Relaxed structures: CuSn with Au on 2 of 10 Cu sites and Al on 2 of 10 Sn sites

The cell and atoms relaxed within their starting symmetry. The learned potential PET-MAD chose the sites of any additives.

The crystal (Al2Au2Cu8Sn8), relaxed in r2SCAN:
{"group": "P-1", "cell": {"a": 6.519, "b": 7.102, "c": 8.76, "alpha": 66.41, "beta": 89.53, "gamma": 89.88}, "sites": [["Al", "2i", 0.2787, 0.5781, 0.5083], ["Au", "2i", 0.0819, 0.3221, 0.4147], ["Cu", "1a", 0, 0, 0], ["Cu", "1e", 0.5, 0.5, 0], ["Cu", "2i", 0.2087, 0.5939, 0.8033], ["Cu", "2i", 0.2954, 0.9005, 0.2066], ["Cu", "2i", 0.4127, 0.2074, 0.5998], ["Sn", "2i", 0.0583, 0.9784, 0.7085], ["Sn", "2i", 0.1517, 0.6239, 0.0975], ["Sn", "2i", 0.354, 0.2155, 0.8976], ["Sn", "2i", 0.4535, 0.1838, 0.3038]]}
